Relaxed structures from a DFT study of the reaction SiH2* → SiH* + H* (decomposition of an adsorbed fragment; the group's H moves to a surface Si atom that is bonded to its site) bridging neighbouring atoms of two dimers in one row (Si and Si) on otherwise clean Si(001)-2×1, strained by −3.0% in its plane

They can include metastable forms and reference structures, such as a clean host or a free molecule. Learned potentials proposed many of the starting structures, and made any amorphous part.

A slab (H34Si113), relaxed in r2SCAN+rVV10 with the first 64 atoms held:
147
Lattice="14.9135 0 0 0 14.9135 0 0 0 25" pbc="T T F"
H 1.864 0.753 6
H 5.593 0.753 6
H 9.321 0.753 6
H 13.049 0.753 6
H 1.864 2.975 6
H 5.593 2.975 6
H 9.321 2.975 6
H 13.049 2.975 6
H 1.864 4.482 6
H 5.593 4.482 6
H 9.321 4.482 6
H 13.049 4.482 6
H 1.864 6.704 6
H 5.593 6.704 6
H 9.321 6.704 6
H 13.049 6.704 6
H 1.864 8.21 6
H 5.593 8.21 6
H 9.321 8.21 6
H 13.049 8.21 6
H 1.864 10.432 6
H 5.593 10.432 6
H 9.321 10.432 6
H 13.049 10.432 6
H 1.864 11.938 6
H 5.593 11.938 6
H 9.321 11.938 6
H 13.049 11.938 6
H 1.864 14.16 6
H 5.593 14.16 6
H 9.321 14.16 6
H 13.049 14.16 6
Si 1.864 1.864 6.993
Si 5.593 1.864 6.993
Si 9.321 1.864 6.993
Si 13.049 1.864 6.993
Si 1.864 5.593 6.993
Si 5.593 5.593 6.993
Si 9.321 5.593 6.993
Si 13.049 5.593 6.993
Si 1.864 9.321 6.993
Si 5.593 9.321 6.993
Si 9.321 9.321 6.993
Si 13.049 9.321 6.993
Si 1.864 13.049 6.993
Si 5.593 13.049 6.993
Si 9.321 13.049 6.993
Si 13.049 13.049 6.993
Si 0 1.864 8.38
Si 3.728 1.864 8.38
Si 7.457 1.864 8.38
Si 11.185 1.864 8.38
Si 0 5.593 8.38
Si 3.728 5.593 8.38
Si 7.457 5.593 8.38
Si 11.185 5.593 8.38
Si 0 9.321 8.38
Si 3.728 9.321 8.38
Si 7.457 9.321 8.38
Si 11.185 9.321 8.38
Si 0 13.049 8.38
Si 3.728 13.049 8.38
Si 7.457 13.049 8.38
Si 11.185 13.049 8.38
Si 11.259 11.198 9.749
Si 3.753 -0.001 9.771
Si 14.854 0.002 9.762
Si 3.787 3.731 9.776
Si 7.435 3.728 9.775
Si 11.215 3.735 9.793
Si 14.873 3.729 9.775
Si 3.749 7.45 9.759
Si 11.234 7.445 9.754
Si 7.417 7.461 9.772
Si 14.869 7.453 9.764
Si 3.782 11.192 9.757
Si 7.433 11.186 9.758
Si 14.899 11.184 9.764
Si 7.396 14.909 9.778
Si 11.183 14.906 9.778
Si 9.34 7.421 11.048
Si 9.358 11.214 11.025
Si 1.841 0.004 11.06
Si 1.874 3.73 11.061
Si 9.313 3.757 11.12
Si 1.852 7.455 11.067
Si 1.888 11.184 11.064
Si 9.283 14.894 11.107
Si 13.02 0.013 11.23
Si 5.567 7.435 11.224
Si 13.048 7.43 11.237
Si 5.605 11.204 11.224
Si 13.077 11.174 11.234
Si 5.568 0 11.262
Si 5.622 3.738 11.26
Si 13.053 3.739 11.267
Si 9.456 9.337 12.318
Si 1.855 1.866 12.425
Si 1.851 5.59 12.43
Si 1.896 9.321 12.43
Si 1.85 13.053 12.419
Si 9.301 1.859 12.451
Si 9.311 5.625 12.506
Si 9.218 13.003 12.479
Si 5.569 9.316 12.599
Si 13.093 9.304 12.645
Si 13.077 13.052 12.636
Si 5.586 1.871 12.688
Si 13.034 1.858 12.684
Si 5.603 5.604 12.703
Si 13.001 5.595 12.716
Si 5.581 13.046 12.696
Si 7.622 9.302 13.662
Si 11.119 13.035 13.921
Si 0.079 1.75 13.976
Si 7.533 1.778 14.001
Si 3.628 1.99 13.981
Si 11.084 1.959 14.001
Si 3.633 5.474 13.97
Si 11.044 5.621 14.039
Si 0.069 5.716 13.978
Si 11.179 9.086 13.961
Si 0.112 9.19 13.968
Si 3.674 9.44 13.983
Si 3.618 12.937 13.97
Si 0.083 13.173 13.98
Si 7.516 5.742 14.084
Si 7.486 13.078 14.082
Si 2.723 0.007 14.722
Si 10.087 0.016 14.745
Si 0.977 3.737 14.722
Si 2.752 7.461 14.719
Si 10.274 11.048 14.677
Si 0.985 11.182 14.711
Si 8.468 3.749 14.788
Si 8.287 7.678 15.213
Si 7.98 11.032 15.194
Si 0.52 0.007 15.518
Si 3.181 3.735 15.516
Si 10.677 3.756 15.466
Si 10.686 7.426 15.526
Si 0.549 7.456 15.516
Si 3.187 11.191 15.507
Si 7.904 14.91 15.527
H 5.833 9.264 16.58
Si 7.321 9.277 16.7
H 7.672 9.354 18.146

A slab (H36Si113), relaxed in r2SCAN+rVV10 with the first 64 atoms held:
149
Lattice="14.9135 0 0 0 14.9135 0 0 0 25" pbc="T T F"
H 1.864 0.753 6
H 5.593 0.753 6
H 9.321 0.753 6
H 13.049 0.753 6
H 1.864 2.975 6
H 5.593 2.975 6
H 9.321 2.975 6
H 13.049 2.975 6
H 1.864 4.482 6
H 5.593 4.482 6
H 9.321 4.482 6
H 13.049 4.482 6
H 1.864 6.704 6
H 5.593 6.704 6
H 9.321 6.704 6
H 13.049 6.704 6
H 1.864 8.21 6
H 5.593 8.21 6
H 9.321 8.21 6
H 13.049 8.21 6
H 1.864 10.432 6
H 5.593 10.432 6
H 9.321 10.432 6
H 13.049 10.432 6
H 1.864 11.938 6
H 5.593 11.938 6
H 9.321 11.938 6
H 13.049 11.938 6
H 1.864 14.16 6
H 5.593 14.16 6
H 9.321 14.16 6
H 13.049 14.16 6
Si 1.864 1.864 6.993
Si 5.593 1.864 6.993
Si 9.321 1.864 6.993
Si 13.049 1.864 6.993
Si 1.864 5.593 6.993
Si 5.593 5.593 6.993
Si 9.321 5.593 6.993
Si 13.049 5.593 6.993
Si 1.864 9.321 6.993
Si 5.593 9.321 6.993
Si 9.321 9.321 6.993
Si 13.049 9.321 6.993
Si 1.864 13.049 6.993
Si 5.593 13.049 6.993
Si 9.321 13.049 6.993
Si 13.049 13.049 6.993
Si 0 1.864 8.38
Si 3.728 1.864 8.38
Si 7.457 1.864 8.38
Si 11.185 1.864 8.38
Si 0 5.593 8.38
Si 3.728 5.593 8.38
Si 7.457 5.593 8.38
Si 11.185 5.593 8.38
Si 0 9.321 8.38
Si 3.728 9.321 8.38
Si 7.457 9.321 8.38
Si 11.185 9.321 8.38
Si 0 13.049 8.38
Si 3.728 13.049 8.38
Si 7.457 13.049 8.38
Si 11.185 13.049 8.38
Si 11.231 7.443 9.749
Si 14.847 0.001 9.769
Si 3.786 3.73 9.774
Si 7.437 3.73 9.775
Si 11.217 3.735 9.79
Si 14.876 3.729 9.771
Si 3.746 7.451 9.758
Si 7.404 7.455 9.762
Si 14.863 7.454 9.766
Si 3.785 11.193 9.759
Si 7.435 11.188 9.758
Si 11.264 11.197 9.751
Si 14.903 11.187 9.764
Si 3.755 14.911 9.775
Si 7.4 14.911 9.782
Si 11.18 14.907 9.782
Si 9.326 7.415 11.024
Si 9.36 11.22 11.021
Si 1.839 0.003 11.061
Si 1.874 3.729 11.06
Si 9.316 3.749 11.118
Si 1.849 7.459 11.066
Si 1.893 11.188 11.066
Si 9.282 14.883 11.118
Si 13.011 0.006 11.244
Si 5.564 7.442 11.224
Si 13.038 7.443 11.239
Si 5.609 11.209 11.226
Si 13.086 11.191 11.235
Si 5.621 3.729 11.256
Si 13.058 3.735 11.26
Si 5.572 14.905 11.268
Si 9.446 9.318 12.27
Si 1.855 1.867 12.426
Si 1.849 5.592 12.424
Si 1.899 9.323 12.431
Si 1.853 13.054 12.426
Si 9.307 1.859 12.452
Si 9.296 5.627 12.491
Si 9.246 13.002 12.488
Si 5.58 9.324 12.603
Si 13.101 9.319 12.643
Si 5.589 1.866 12.69
Si 13.032 1.863 12.688
Si 5.584 5.599 12.688
Si 13.02 5.596 12.702
Si 5.603 13.04 12.713
Si 13.048 13.053 12.668
Si 7.645 9.328 13.651
Si 11.128 9.318 13.877
Si 0.078 1.749 13.978
Si 7.535 1.754 14.007
Si 3.629 1.986 13.979
Si 11.083 1.98 14.006
Si 3.625 5.473 13.97
Si 11.054 5.542 14.011
Si 0.076 5.716 13.979
Si 0.115 9.202 13.967
Si 3.679 9.445 13.985
Si 3.629 12.937 13.974
Si 11.083 13.001 13.954
Si 0.079 13.173 13.98
Si 7.496 5.701 14.061
Si 7.522 13.051 14.095
Si 2.728 0.003 14.725
Si 0.981 3.734 14.721
Si 2.753 7.467 14.716
Si 0.994 11.191 14.715
Si 10.136 0.024 14.763
Si 8.463 3.723 14.787
Si 10.534 7.492 15.181
Si 8.149 7.667 15.209
Si 8.083 11.016 15.195
Si 10.472 11.122 15.192
Si 0.524 0.005 15.516
Si 3.184 3.733 15.516
Si 10.67 3.75 15.511
Si 0.551 7.462 15.511
Si 3.195 11.193 15.511
Si 7.943 14.897 15.527
H 11.105 7.564 16.559
H 5.792 9.295 16.567
H 11.077 11.1 16.555
Si 7.278 9.327 16.694
H 7.626 9.327 18.143

A slab (H34Si113), relaxed in r2SCAN+rVV10 with the first 64 atoms held:
147
Lattice="14.9135 0 0 0 14.9135 0 0 0 25" pbc="T T F"
H 1.864 0.753 6
H 5.593 0.753 6
H 9.321 0.753 6
H 13.049 0.753 6
H 1.864 2.975 6
H 5.593 2.975 6
H 9.321 2.975 6
H 13.049 2.975 6
H 1.864 4.482 6
H 5.593 4.482 6
H 9.321 4.482 6
H 13.049 4.482 6
H 1.864 6.704 6
H 5.593 6.704 6
H 9.321 6.704 6
H 13.049 6.704 6
H 1.864 8.21 6
H 5.593 8.21 6
H 9.321 8.21 6
H 13.049 8.21 6
H 1.864 10.432 6
H 5.593 10.432 6
H 9.321 10.432 6
H 13.049 10.432 6
H 1.864 11.938 6
H 5.593 11.938 6
H 9.321 11.938 6
H 13.049 11.938 6
H 1.864 14.16 6
H 5.593 14.16 6
H 9.321 14.16 6
H 13.049 14.16 6
Si 1.864 1.864 6.993
Si 5.593 1.864 6.993
Si 9.321 1.864 6.993
Si 13.049 1.864 6.993
Si 1.864 5.593 6.993
Si 5.593 5.593 6.993
Si 9.321 5.593 6.993
Si 13.049 5.593 6.993
Si 1.864 9.321 6.993
Si 5.593 9.321 6.993
Si 9.321 9.321 6.993
Si 13.049 9.321 6.993
Si 1.864 13.049 6.993
Si 5.593 13.049 6.993
Si 9.321 13.049 6.993
Si 13.049 13.049 6.993
Si 0 1.864 8.38
Si 3.728 1.864 8.38
Si 7.457 1.864 8.38
Si 11.185 1.864 8.38
Si 0 5.593 8.38
Si 3.728 5.593 8.38
Si 7.457 5.593 8.38
Si 11.185 5.593 8.38
Si 0 9.321 8.38
Si 3.728 9.321 8.38
Si 7.457 9.321 8.38
Si 11.185 9.321 8.38
Si 0 13.049 8.38
Si 3.728 13.049 8.38
Si 7.457 13.049 8.38
Si 11.185 13.049 8.38
Si 11.23 7.443 9.75
Si 14.848 0.001 9.768
Si 3.783 3.73 9.774
Si 7.431 3.731 9.772
Si 11.215 3.736 9.79
Si 14.876 3.729 9.769
Si 3.747 7.45 9.757
Si 7.407 7.455 9.765
Si 14.864 7.453 9.765
Si 3.786 11.193 9.758
Si 7.441 11.189 9.763
Si 11.263 11.198 9.752
Si 14.906 11.187 9.763
Si 3.753 14.911 9.775
Si 7.397 14.911 9.779
Si 11.178 14.906 9.782
Si 9.33 7.419 11.033
Si 9.366 11.226 11.035
Si 1.838 0.003 11.061
Si 1.873 3.727 11.061
Si 9.31 3.754 11.113
Si 1.851 7.458 11.065
Si 1.894 11.186 11.066
Si 9.278 14.883 11.115
Si 13.012 0.006 11.241
Si 5.563 7.441 11.223
Si 13.038 7.44 11.238
Si 5.61 11.211 11.225
Si 13.087 11.19 11.233
Si 5.617 3.729 11.254
Si 13.058 3.731 11.257
Si 5.57 14.905 11.267
Si 9.446 9.322 12.285
Si 1.853 1.865 12.427
Si 9.299 1.862 12.441
Si 1.849 5.591 12.423
Si 1.901 9.322 12.431
Si 1.856 13.053 12.425
Si 9.294 5.628 12.498
Si 9.246 13.01 12.504
Si 5.574 9.323 12.597
Si 13.11 9.318 12.639
Si 5.585 1.866 12.688
Si 13.032 1.861 12.685
Si 5.581 5.598 12.686
Si 13.025 5.591 12.697
Si 5.604 13.042 12.714
Si 13.058 13.052 12.664
Si 7.632 9.33 13.65
Si 11.151 9.313 13.887
Si 0.076 1.747 13.98
Si 7.532 1.753 14.001
Si 3.627 1.987 13.98
Si 11.075 1.971 13.988
Si 3.624 5.473 13.969
Si 11.066 5.512 14.008
Si 0.078 5.714 13.979
Si 0.12 9.199 13.969
Si 3.68 9.445 13.985
Si 3.63 12.938 13.974
Si 11.103 13.004 13.962
Si 0.084 13.171 13.981
Si 7.491 5.7 14.064
Si 7.517 13.057 14.103
Si 2.728 0.004 14.726
Si 0.979 3.731 14.723
Si 2.754 7.467 14.717
Si 0.996 11.189 14.717
Si 10.134 0.015 14.756
Si 8.461 3.721 14.781
Si 10.514 7.472 15.122
Si 10.45 11.125 15.144
Si 8.142 7.667 15.208
Si 8.068 11.017 15.196
Si 0.524 0.003 15.518
Si 3.183 3.733 15.517
Si 10.668 3.728 15.509
Si 0.551 7.46 15.514
Si 3.198 11.193 15.511
Si 7.941 14.903 15.532
H 5.801 9.287 16.594
Si 7.289 9.326 16.705
H 7.658 9.325 18.148

A slab (H36Si113), relaxed in r2SCAN+rVV10 with the first 64 atoms held:
149
Lattice="14.9135 0 0 0 14.9135 0 0 0 25" pbc="T T F"
H 1.864 0.753 6
H 5.593 0.753 6
H 9.321 0.753 6
H 13.049 0.753 6
H 1.864 2.975 6
H 5.593 2.975 6
H 9.321 2.975 6
H 13.049 2.975 6
H 1.864 4.482 6
H 5.593 4.482 6
H 9.321 4.482 6
H 13.049 4.482 6
H 1.864 6.704 6
H 5.593 6.704 6
H 9.321 6.704 6
H 13.049 6.704 6
H 1.864 8.21 6
H 5.593 8.21 6
H 9.321 8.21 6
H 13.049 8.21 6
H 1.864 10.432 6
H 5.593 10.432 6
H 9.321 10.432 6
H 13.049 10.432 6
H 1.864 11.938 6
H 5.593 11.938 6
H 9.321 11.938 6
H 13.049 11.938 6
H 1.864 14.16 6
H 5.593 14.16 6
H 9.321 14.16 6
H 13.049 14.16 6
Si 1.864 1.864 6.993
Si 5.593 1.864 6.993
Si 9.321 1.864 6.993
Si 13.049 1.864 6.993
Si 1.864 5.593 6.993
Si 5.593 5.593 6.993
Si 9.321 5.593 6.993
Si 13.049 5.593 6.993
Si 1.864 9.321 6.993
Si 5.593 9.321 6.993
Si 9.321 9.321 6.993
Si 13.049 9.321 6.993
Si 1.864 13.049 6.993
Si 5.593 13.049 6.993
Si 9.321 13.049 6.993
Si 13.049 13.049 6.993
Si 0 1.864 8.38
Si 3.728 1.864 8.38
Si 7.457 1.864 8.38
Si 11.185 1.864 8.38
Si 0 5.593 8.38
Si 3.728 5.593 8.38
Si 7.457 5.593 8.38
Si 11.185 5.593 8.38
Si 0 9.321 8.38
Si 3.728 9.321 8.38
Si 7.457 9.321 8.38
Si 11.185 9.321 8.38
Si 0 13.049 8.38
Si 3.728 13.049 8.38
Si 7.457 13.049 8.38
Si 11.185 13.049 8.38
Si 11.231 7.443 9.749
Si 14.847 0.001 9.769
Si 3.785 3.73 9.774
Si 7.437 3.73 9.775
Si 11.218 3.735 9.79
Si 14.876 3.729 9.771
Si 3.747 7.45 9.758
Si 7.404 7.455 9.762
Si 14.863 7.454 9.766
Si 3.785 11.193 9.759
Si 7.435 11.188 9.757
Si 11.264 11.197 9.751
Si 14.903 11.187 9.764
Si 3.754 14.911 9.775
Si 7.4 14.911 9.782
Si 11.18 14.907 9.782
Si 9.326 7.415 11.023
Si 9.359 11.219 11.02
Si 1.838 0.002 11.061
Si 1.875 3.728 11.06
Si 9.317 3.749 11.118
Si 1.85 7.457 11.065
Si 1.893 11.186 11.066
Si 9.282 14.883 11.119
Si 13.011 0.007 11.244
Si 5.564 7.442 11.224
Si 13.038 7.443 11.24
Si 5.609 11.209 11.226
Si 13.086 11.191 11.235
Si 5.621 3.729 11.255
Si 13.058 3.735 11.261
Si 5.572 14.905 11.268
Si 9.447 9.318 12.27
Si 1.855 1.865 12.426
Si 1.848 5.591 12.424
Si 1.9 9.321 12.431
Si 1.852 13.053 12.426
Si 9.308 1.859 12.455
Si 9.296 5.627 12.491
Si 9.244 13.001 12.486
Si 5.58 9.324 12.603
Si 13.101 9.32 12.643
Si 5.588 1.866 12.691
Si 13.032 1.864 12.688
Si 5.583 5.599 12.687
Si 13.02 5.597 12.702
Si 5.602 13.04 12.713
Si 13.048 13.052 12.667
Si 7.646 9.328 13.65
Si 11.128 9.319 13.878
Si 0.079 1.751 13.977
Si 7.534 1.754 14.008
Si 3.628 1.988 13.981
Si 11.085 1.983 14.009
Si 3.624 5.473 13.969
Si 11.054 5.544 14.011
Si 0.075 5.717 13.98
Si 0.116 9.204 13.967
Si 3.68 9.446 13.985
Si 3.628 12.938 13.974
Si 11.081 13.003 13.951
Si 0.078 13.174 13.981
Si 7.496 5.7 14.06
Si 7.521 13.05 14.094
Si 2.726 0.004 14.726
Si 0.98 3.735 14.723
Si 2.753 7.468 14.715
Si 0.994 11.192 14.715
Si 10.14 0.027 14.764
Si 8.463 3.723 14.786
Si 10.533 7.493 15.182
Si 8.147 7.667 15.209
Si 8.083 11.016 15.195
Si 10.472 11.124 15.192
Si 0.522 0.007 15.517
Si 3.184 3.734 15.517
Si 10.67 3.753 15.512
Si 0.551 7.464 15.511
Si 3.196 11.194 15.511
Si 7.945 14.897 15.525
H 11.103 7.563 16.559
H 5.785 9.295 16.554
H 11.077 11.103 16.554
Si 7.271 9.327 16.689
H 7.61 9.327 18.14

A slab (H34Si113), relaxed in r2SCAN+rVV10 with the first 64 atoms held:
147
Lattice="14.9135 0 0 0 14.9135 0 0 0 25" pbc="T T F"
H 1.864 0.753 6
H 5.593 0.753 6
H 9.321 0.753 6
H 13.049 0.753 6
H 1.864 2.975 6
H 5.593 2.975 6
H 9.321 2.975 6
H 13.049 2.975 6
H 1.864 4.482 6
H 5.593 4.482 6
H 9.321 4.482 6
H 13.049 4.482 6
H 1.864 6.704 6
H 5.593 6.704 6
H 9.321 6.704 6
H 13.049 6.704 6
H 1.864 8.21 6
H 5.593 8.21 6
H 9.321 8.21 6
H 13.049 8.21 6
H 1.864 10.432 6
H 5.593 10.432 6
H 9.321 10.432 6
H 13.049 10.432 6
H 1.864 11.938 6
H 5.593 11.938 6
H 9.321 11.938 6
H 13.049 11.938 6
H 1.864 14.16 6
H 5.593 14.16 6
H 9.321 14.16 6
H 13.049 14.16 6
Si 1.864 1.864 6.993
Si 5.593 1.864 6.993
Si 9.321 1.864 6.993
Si 13.049 1.864 6.993
Si 1.864 5.593 6.993
Si 5.593 5.593 6.993
Si 9.321 5.593 6.993
Si 13.049 5.593 6.993
Si 1.864 9.321 6.993
Si 5.593 9.321 6.993
Si 9.321 9.321 6.993
Si 13.049 9.321 6.993
Si 1.864 13.049 6.993
Si 5.593 13.049 6.993
Si 9.321 13.049 6.993
Si 13.049 13.049 6.993
Si 0 1.864 8.38
Si 3.728 1.864 8.38
Si 7.457 1.864 8.38
Si 11.185 1.864 8.38
Si 0 5.593 8.38
Si 3.728 5.593 8.38
Si 7.457 5.593 8.38
Si 11.185 5.593 8.38
Si 0 9.321 8.38
Si 3.728 9.321 8.38
Si 7.457 9.321 8.38
Si 11.185 9.321 8.38
Si 0 13.049 8.38
Si 3.728 13.049 8.38
Si 7.457 13.049 8.38
Si 11.185 13.049 8.38
Si 11.23 7.443 9.749
Si 14.849 0.001 9.768
Si 3.783 3.73 9.773
Si 7.434 3.73 9.773
Si 11.216 3.735 9.79
Si 14.876 3.729 9.77
Si 3.743 7.45 9.757
Si 7.403 7.455 9.76
Si 14.861 7.454 9.767
Si 3.787 11.193 9.759
Si 7.442 11.188 9.762
Si 11.265 11.198 9.752
Si 14.905 11.186 9.765
Si 3.753 14.911 9.774
Si 7.4 14.911 9.78
Si 11.18 14.907 9.783
Si 9.324 7.417 11.023
Si 9.367 11.222 11.033
Si 1.839 0 11.062
Si 1.873 3.727 11.06
Si 9.313 3.75 11.115
Si 1.848 7.458 11.067
Si 1.895 11.184 11.067
Si 9.281 14.883 11.118
Si 13.014 0.008 11.243
Si 5.561 7.44 11.219
Si 13.036 7.444 11.243
Si 5.611 11.209 11.225
Si 13.086 11.19 11.237
Si 5.618 3.727 11.252
Si 13.057 3.735 11.259
Si 5.571 14.907 11.264
Si 9.449 9.316 12.277
Si 1.854 1.864 12.425
Si 9.305 1.861 12.449
Si 1.846 5.589 12.424
Si 1.903 9.32 12.434
Si 1.858 13.05 12.427
Si 9.294 5.628 12.488
Si 9.25 13.005 12.501
Si 5.578 9.32 12.597
Si 13.101 9.32 12.65
Si 5.588 1.866 12.688
Si 13.033 1.865 12.687
Si 5.578 5.598 12.682
Si 13.019 5.595 12.702
Si 5.602 13.043 12.708
Si 13.06 13.054 12.665
Si 7.639 9.325 13.646
Si 11.13 9.312 13.895
Si 0.079 1.75 13.978
Si 7.533 1.752 14.005
Si 3.629 1.986 13.978
Si 11.081 1.983 14
Si 3.622 5.471 13.967
Si 11.052 5.538 14.008
Si 0.074 5.716 13.98
Si 0.12 9.204 13.971
Si 3.687 9.44 13.988
Si 3.634 12.935 13.976
Si 11.104 13.015 13.962
Si 0.087 13.171 13.985
Si 7.49 5.696 14.052
Si 7.515 13.064 14.093
Si 2.73 0.002 14.724
Si 0.981 3.734 14.722
Si 2.755 7.465 14.717
Si 1.003 11.189 14.723
Si 10.138 0.028 14.761
Si 8.46 3.722 14.783
Si 10.531 7.48 15.191
Si 8.134 7.664 15.201
Si 8.059 11.023 15.18
Si 10.451 11.136 15.151
Si 0.527 0.006 15.517
Si 3.184 3.732 15.516
Si 10.667 3.748 15.51
Si 0.552 7.462 15.513
Si 3.211 11.189 15.515
Si 7.944 14.902 15.533
H 11.09 7.54 16.573
Si 7.278 9.33 16.629
H 7.345 9.331 18.124

A slab (H34Si113), relaxed in r2SCAN+rVV10 with the first 64 atoms held:
147
Lattice="14.9135 0 0 0 14.9135 0 0 0 25" pbc="T T F"
H 1.864 0.753 6
H 5.593 0.753 6
H 9.321 0.753 6
H 13.049 0.753 6
H 1.864 2.975 6
H 5.593 2.975 6
H 9.321 2.975 6
H 13.049 2.975 6
H 1.864 4.482 6
H 5.593 4.482 6
H 9.321 4.482 6
H 13.049 4.482 6
H 1.864 6.704 6
H 5.593 6.704 6
H 9.321 6.704 6
H 13.049 6.704 6
H 1.864 8.21 6
H 5.593 8.21 6
H 9.321 8.21 6
H 13.049 8.21 6
H 1.864 10.432 6
H 5.593 10.432 6
H 9.321 10.432 6
H 13.049 10.432 6
H 1.864 11.938 6
H 5.593 11.938 6
H 9.321 11.938 6
H 13.049 11.938 6
H 1.864 14.16 6
H 5.593 14.16 6
H 9.321 14.16 6
H 13.049 14.16 6
Si 1.864 1.864 6.993
Si 5.593 1.864 6.993
Si 9.321 1.864 6.993
Si 13.049 1.864 6.993
Si 1.864 5.593 6.993
Si 5.593 5.593 6.993
Si 9.321 5.593 6.993
Si 13.049 5.593 6.993
Si 1.864 9.321 6.993
Si 5.593 9.321 6.993
Si 9.321 9.321 6.993
Si 13.049 9.321 6.993
Si 1.864 13.049 6.993
Si 5.593 13.049 6.993
Si 9.321 13.049 6.993
Si 13.049 13.049 6.993
Si 0 1.864 8.38
Si 3.728 1.864 8.38
Si 7.457 1.864 8.38
Si 11.185 1.864 8.38
Si 0 5.593 8.38
Si 3.728 5.593 8.38
Si 7.457 5.593 8.38
Si 11.185 5.593 8.38
Si 0 9.321 8.38
Si 3.728 9.321 8.38
Si 7.457 9.321 8.38
Si 11.185 9.321 8.38
Si 0 13.049 8.38
Si 3.728 13.049 8.38
Si 7.457 13.049 8.38
Si 11.185 13.049 8.38
Si 14.852 0.001 9.769
Si 3.784 3.728 9.77
Si 7.436 3.73 9.768
Si 11.228 3.733 9.782
Si 14.885 3.728 9.765
Si 3.736 7.451 9.754
Si 7.41 7.458 9.765
Si 11.218 7.453 9.761
Si 14.855 7.455 9.767
Si 3.781 11.192 9.757
Si 7.445 11.186 9.764
Si 11.254 11.188 9.767
Si 14.898 11.187 9.762
Si 3.757 14.91 9.776
Si 7.401 14.911 9.778
Si 11.192 14.911 9.776
Si 1.842 -0.001 11.064
Si 1.878 3.726 11.061
Si 9.323 3.746 11.095
Si 1.843 7.456 11.066
Si 9.315 7.457 11.061
Si 1.889 11.188 11.063
Si 9.35 11.21 11.064
Si 9.291 14.898 11.098
Si 13.019 0.002 11.243
Si 5.62 3.715 11.245
Si 13.07 3.729 11.248
Si 5.559 7.437 11.21
Si 13.031 7.454 11.247
Si 5.61 11.21 11.217
Si 13.089 11.191 11.241
Si 5.576 14.899 11.268
Si 1.86 1.865 12.427
Si 9.316 1.867 12.44
Si 1.852 5.588 12.424
Si 1.89 9.323 12.425
Si 9.485 9.334 12.382
Si 1.863 13.049 12.431
Si 9.326 5.622 12.458
Si 9.302 13.035 12.48
Si 5.544 9.32 12.585
Si 5.596 1.859 12.69
Si 13.041 1.864 12.678
Si 5.563 5.59 12.662
Si 13.038 5.588 12.681
Si 13.081 9.326 12.663
Si 5.614 13.03 12.712
Si 13.043 13.055 12.671
Si 7.582 9.311 13.698
Si 0.082 1.748 13.977
Si 7.546 1.722 14
Si 3.636 1.983 13.977
Si 11.09 1.968 13.986
Si 3.625 5.465 13.974
Si 11.082 5.523 13.983
Si 7.501 5.628 13.985
Si 0.08 5.711 13.978
Si 0.111 9.206 13.965
Si 3.664 9.444 13.983
Si 11.158 9.435 13.982
Si 3.642 12.93 13.979
Si 11.107 12.915 13.988
Si 0.081 13.17 13.977
Si 7.559 13.074 14.055
Si 0.984 3.729 14.724
Si 2.751 7.46 14.713
Si 0.991 11.192 14.719
Si 2.737 14.912 14.724
Si 10.201 14.891 14.735
Si 8.487 3.682 14.773
Si 8.262 7.52 15.126
Si 8.401 11.122 15.077
Si 10.639 7.49 15.151
Si 0.534 0.001 15.512
Si 3.189 3.725 15.521
Si 10.691 3.741 15.5
Si 0.55 7.463 15.507
Si 3.197 11.19 15.517
Si 10.75 11.164 15.533
Si 7.999 14.884 15.523
H 5.805 9.345 16.068
Si 7.305 9.365 16.171
H 11.109 7.489 16.567
